Relaxed structures from a DFT study of atomic F adsorbed on fluorinated monoclinic HfO2(-111), with 18.3 F per nm²

They can include metastable forms and reference structures, such as a clean host or a free molecule. Learned potentials proposed many of the starting structures, and made any amorphous part.

A slab (F49Hf36O48, net moment 1 μB), relaxed in r2SCAN+rVV10 with the first 48 atoms held:
133
Lattice="11.8704 0 0 -4.9449 11.0328 0 0 0 28" pbc="T T F"
F 9.338 1.95 5.002
F 3.736 5.632 5
F -1.868 9.308 5
F 6.496 1.331 5.55
F 0.893 5.012 5.549
F 7.156 8.689 5.55
F 2.478 2.905 5.79
F 8.741 6.584 5.793
F 3.136 10.257 5.793
F -0.059 2.375 5.91
F 6.208 6.051 5.912
F 0.603 9.726 5.913
F 7.902 3.656 6.112
F 2.297 7.333 6.113
F -3.308 11.009 6.113
F 10.588 0.273 6.436
F 4.982 3.952 6.436
F -0.624 7.63 6.437
O 4.238 0.622 6.831
Hf 9.644 2.478 6.787
O -1.368 4.301 6.831
Hf 4.039 6.155 6.787
O 4.898 7.978 6.832
Hf -1.566 9.832 6.787
Hf 6.326 0.195 7.047
Hf 0.721 3.875 7.045
Hf 6.986 7.552 7.046
Hf 3.796 2.488 7.232
Hf -1.809 6.166 7.234
Hf 4.457 9.844 7.234
F 8.348 0.873 7.5
F 2.743 4.551 7.499
F -2.862 8.229 7.502
Hf 0.484 0.349 7.714
Hf 6.749 4.027 7.713
Hf 1.143 7.705 7.713
F 1.806 2.053 7.871
O 5.873 2.157 7.941
F 8.072 5.729 7.873
O 0.267 5.835 7.941
F 2.467 9.407 7.875
O 6.533 9.512 7.942
O -0.677 2.062 8.205
O 5.588 5.74 8.205
O -0.017 9.419 8.206
O 8.494 3.226 8.455
O 2.889 6.904 8.455
O -2.716 10.583 8.455
O 3.796 2.893 9.168
O -1.799 6.603 9.186
O 4.472 10.275 9.182
O 6.588 0.142 9.469
O 1.011 3.888 9.478
O 7.255 7.569 9.494
O 0.218 0.254 9.804
O 6.461 3.952 9.806
O 0.874 7.6 9.816
Hf 5.537 1.948 10.061
Hf -0.133 5.664 10.123
Hf 6.155 9.332 10.103
Hf -0.298 2.312 10.249
O 4.219 0.399 10.288
O -1.383 4.094 10.255
Hf 5.972 5.998 10.291
O 4.845 7.774 10.269
Hf 0.367 9.659 10.277
O 9.673 1.693 10.544
Hf 8.514 3.463 10.54
O 4.005 5.338 10.537
Hf 2.925 7.12 10.492
O -1.575 9.049 10.528
Hf -2.688 10.82 10.498
Hf 2.743 3.769 10.703
Hf 8.368 0.158 10.778
Hf -2.855 7.491 10.756
O 1.711 1.856 11.029
O 7.996 5.564 10.97
O 2.413 9.18 10.996
O 7.273 1.906 11.129
O -3.94 9.271 11.331
O 1.598 5.559 11.381
O 4.446 2.79 11.63
O -1.145 6.572 11.701
O 5.138 10.199 11.665
O 5.964 6.275 12.345
O -0.257 2.616 12.383
O 0.376 9.825 12.434
O 2.735 0.128 12.582
O 9.005 3.928 12.585
O 3.227 7.276 12.608
O 2.412 3.593 12.856
O -3.258 7.314 12.93
O 3.083 10.878 12.87
F 0.262 0.029 12.999
F 6.442 3.77 12.979
Hf 2.204 9.08 13.03
Hf 7.704 5.432 13.057
Hf 1.508 1.765 13.151
O 10.083 1.515 13.432
F 0.802 7.374 13.377
F 6.197 8.557 13.369
F 5.635 1.199 13.453
Hf 4.575 3.238 13.543
F -0.17 4.979 13.552
Hf 2.043 5.551 13.624
Hf 5.094 10.608 13.634
Hf -1.277 6.927 13.734
O 4.077 5.085 13.949
Hf -3.716 9.228 13.896
Hf -0.789 10.683 13.898
Hf 10.335 3.357 14.04
O -1.595 8.878 14.006
Hf 4.866 6.948 14.098
F 3.959 8.964 14.287
F 3.308 1.826 14.38
F 9.329 5.436 14.512
F 0.429 2.304 14.727
F 8.135 2.591 14.705
F 6.597 5.795 14.715
F 1.519 10.004 14.782
F -2.827 10.8 14.92
F 2.809 6.936 14.961
F 6.517 10.177 15.059
F 1.667 4.623 15.233
F 8.795 0.204 15.305
Hf 6.946 1.099 15.286
F 5.661 2.816 15.265
F 8.104 8.087 15.389
F -0.471 6.774 15.463
F 4.875 0.384 15.675
F 10.288 3.438 15.926
F 5.253 7.5 15.864
F 7.028 1.213 17.131

A slab (F49Hf36O48, net moment 1 μB), relaxed in r2SCAN+rVV10 with the first 48 atoms held:
133
Lattice="11.8704 0 0 -4.9449 11.0328 0 0 0 28" pbc="T T F"
F 9.338 1.95 5.002
F 3.736 5.632 5
F -1.868 9.308 5
F 6.496 1.331 5.55
F 0.893 5.012 5.549
F 7.156 8.689 5.55
F 2.478 2.905 5.79
F 8.741 6.584 5.793
F 3.136 10.257 5.793
F -0.059 2.375 5.91
F 6.208 6.051 5.912
F 0.603 9.726 5.913
F 7.902 3.656 6.112
F 2.297 7.333 6.113
F -3.308 11.009 6.113
F 10.588 0.273 6.436
F 4.982 3.952 6.436
F -0.624 7.63 6.437
O 4.238 0.622 6.831
Hf 9.644 2.478 6.787
O -1.368 4.301 6.831
Hf 4.039 6.155 6.787
O 4.898 7.978 6.832
Hf -1.566 9.832 6.787
Hf 6.326 0.195 7.047
Hf 0.721 3.875 7.045
Hf 6.986 7.552 7.046
Hf 3.796 2.488 7.232
Hf -1.809 6.166 7.234
Hf 4.457 9.844 7.234
F 8.348 0.873 7.5
F 2.743 4.551 7.499
F -2.862 8.229 7.502
Hf 0.484 0.349 7.714
Hf 6.749 4.027 7.713
Hf 1.143 7.705 7.713
F 1.806 2.053 7.871
O 5.873 2.157 7.941
F 8.072 5.729 7.873
O 0.267 5.835 7.941
F 2.467 9.407 7.875
O 6.533 9.512 7.942
O -0.677 2.062 8.205
O 5.588 5.74 8.205
O -0.017 9.419 8.206
O 8.494 3.226 8.455
O 2.889 6.904 8.455
O -2.716 10.583 8.455
O 3.811 2.929 9.162
O -1.793 6.603 9.171
O 4.482 10.277 9.184
O 6.582 0.153 9.433
O 1.014 3.883 9.479
O 7.257 7.566 9.467
O 0.208 0.248 9.816
O 6.467 3.954 9.81
O 0.867 7.605 9.809
Hf 5.512 1.961 10.066
Hf -0.106 5.644 10.09
Hf 6.172 9.314 10.077
O 4.209 0.407 10.253
Hf -0.282 2.313 10.28
O -1.383 4.089 10.258
Hf 5.975 5.99 10.295
O 4.862 7.795 10.262
Hf 0.381 9.666 10.295
O 9.662 1.688 10.543
Hf 8.521 3.461 10.539
O 4.029 5.363 10.549
Hf 2.914 7.154 10.508
Hf -2.671 10.819 10.506
O -1.555 9.038 10.591
Hf 8.329 0.179 10.688
Hf 2.756 3.808 10.704
Hf -2.866 7.485 10.724
O 1.788 1.842 10.972
O 8.018 5.543 10.982
O 2.392 9.193 11.01
O 7.255 1.899 11.131
O 1.637 5.583 11.336
O -3.968 9.27 11.301
O 4.451 2.804 11.648
O -1.19 6.513 11.636
O 5.13 10.268 11.728
O -0.231 2.529 12.339
O 6.005 6.276 12.335
O 0.5 10.112 12.389
O 2.684 0.029 12.639
O 8.973 3.826 12.634
O 3.329 7.404 12.583
O 3.267 10.817 12.766
O 2.415 3.636 12.854
O -3.23 7.329 12.863
F 0.794 7.47 12.886
F 0.244 0.031 13.026
Hf 1.531 1.784 13.061
F 6.386 3.827 13.111
Hf 7.745 5.422 13.083
Hf 2.2 9.069 13.139
F -0.1 4.905 13.331
F 6.268 8.57 13.399
Hf 4.472 3.333 13.558
Hf -1.194 6.916 13.576
F 5.685 1.398 13.74
Hf 1.905 5.614 13.74
Hf -3.58 9.249 13.831
Hf 5.207 10.659 13.755
O -1.477 8.845 13.863
Hf 10.428 3.213 13.956
O 3.99 5.214 13.95
Hf 4.89 7.003 14.022
Hf -0.669 10.697 13.984
O 9.866 1.402 14.234
F 3.31 1.787 14.337
F -2.456 5.546 14.445
F 4.002 9.103 14.398
F 0.524 2.246 14.696
F 6.643 5.913 14.705
F 0.963 9.477 14.716
F 2.581 7.213 14.819
F 0.154 6.573 15.005
F -2.61 10.645 15.043
F 6.639 10.154 15.119
F 7.907 3.031 15.166
F 1.799 4.524 15.273
F -3.607 8.09 15.324
F 7.758 0.171 15.38
F 5.234 3.163 15.495
F 4.95 0.439 15.839
Hf 6.664 1.692 15.84
F -1.253 3.793 15.751
F 5.054 7.371 15.874
F 6.83 1.814 17.693

A slab (F48Hf36O48), relaxed in r2SCAN+rVV10 with the first 48 atoms held:
132
Lattice="11.8704 0 0 -4.9449 11.0328 0 0 0 28" pbc="T T F"
F 9.338 1.95 5.002
F 3.736 5.632 5
F -1.868 9.308 5
F 6.496 1.331 5.55
F 0.893 5.012 5.549
F 7.156 8.689 5.55
F 2.478 2.905 5.79
F 8.741 6.584 5.793
F 3.136 10.257 5.793
F -0.059 2.375 5.91
F 6.208 6.051 5.912
F 0.603 9.726 5.913
F 7.902 3.656 6.112
F 2.297 7.333 6.113
F -3.308 11.009 6.113
F 10.588 0.273 6.436
F 4.982 3.952 6.436
F -0.624 7.63 6.437
O 4.238 0.622 6.831
Hf 9.644 2.478 6.787
O -1.368 4.301 6.831
Hf 4.039 6.155 6.787
O 4.898 7.978 6.832
Hf -1.566 9.832 6.787
Hf 6.326 0.195 7.047
Hf 0.721 3.875 7.045
Hf 6.986 7.552 7.046
Hf 3.796 2.488 7.232
Hf -1.809 6.166 7.234
Hf 4.457 9.844 7.234
F 8.348 0.873 7.5
F 2.743 4.551 7.499
F -2.862 8.229 7.502
Hf 0.484 0.349 7.714
Hf 6.749 4.027 7.713
Hf 1.143 7.705 7.713
F 1.806 2.053 7.871
O 5.873 2.157 7.941
F 8.072 5.729 7.873
O 0.267 5.835 7.941
F 2.467 9.407 7.875
O 6.533 9.512 7.942
O -0.677 2.062 8.205
O 5.588 5.74 8.205
O -0.017 9.419 8.206
O 8.494 3.226 8.455
O 2.889 6.904 8.455
O -2.716 10.583 8.455
O 3.808 2.896 9.179
O -1.8 6.603 9.185
O 4.462 10.256 9.183
O 6.589 0.138 9.468
O 1.022 3.907 9.486
O 7.256 7.57 9.513
O 0.219 0.251 9.806
O 6.462 3.946 9.801
O 0.867 7.594 9.812
Hf 5.541 1.946 10.065
Hf -0.135 5.662 10.123
Hf 6.151 9.337 10.106
O -1.393 4.098 10.234
O 4.223 0.403 10.284
Hf -0.28 2.325 10.275
Hf 5.968 5.983 10.295
O 4.855 7.77 10.318
Hf 0.362 9.652 10.276
Hf 8.522 3.451 10.525
O 3.996 5.34 10.51
Hf 2.921 7.122 10.501
O -1.585 9.047 10.532
Hf -2.692 10.827 10.482
O 9.677 1.689 10.567
Hf 2.747 3.775 10.705
Hf 8.355 0.153 10.771
Hf -2.86 7.481 10.76
O 1.768 1.855 10.969
O 8 5.539 10.975
O 2.384 9.157 11.019
O 7.267 1.905 11.139
O 1.609 5.574 11.392
O -3.95 9.277 11.373
O 5.149 10.25 11.64
O 4.544 2.827 11.696
O -1.16 6.559 11.699
O -0.15 2.715 12.309
O 5.909 6.083 12.354
O 0.354 9.855 12.432
O 2.712 0.185 12.531
O 8.967 3.85 12.605
O 3.242 7.291 12.645
O 3.051 10.835 12.833
O 2.474 3.607 12.858
O 8.558 7.273 12.9
F 0.19 0.092 12.988
Hf 1.468 1.812 13.1
Hf 7.684 5.391 13.056
Hf 2.171 9.09 13.074
F 6.112 8.453 13.295
F 6.535 3.65 13.446
F 0.78 7.387 13.357
Hf 4.574 3.216 13.607
F -0.121 5.047 13.576
Hf 2.042 5.558 13.627
Hf 5.014 10.678 13.587
Hf -1.31 6.921 13.726
F 5.573 1.15 13.769
O 9.828 1.489 13.804
Hf -3.829 9.2 13.816
Hf -0.9 10.646 13.833
Hf -1.451 3.289 13.925
O -1.703 8.87 13.899
O 4.086 5.066 14.056
Hf 4.838 6.949 14.144
F 3.274 1.831 14.422
F 3.9 9.068 14.391
F 9.333 5.447 14.476
F 0.421 2.357 14.718
F 6.634 5.933 14.724
F -2.96 10.793 14.816
F 1.297 9.937 14.867
F 2.761 6.967 14.967
F 6.406 10.096 14.994
F 1.675 4.629 15.244
F 8.062 8.101 15.347
F -0.512 6.902 15.468
F 8.181 0.539 15.597
F 5.6 2.682 15.621
F 9.95 3.377 15.773
F 4.417 0.064 15.854
Hf 6.321 0.829 15.901
F 5.144 7.471 15.933
F 6.328 0.767 17.758
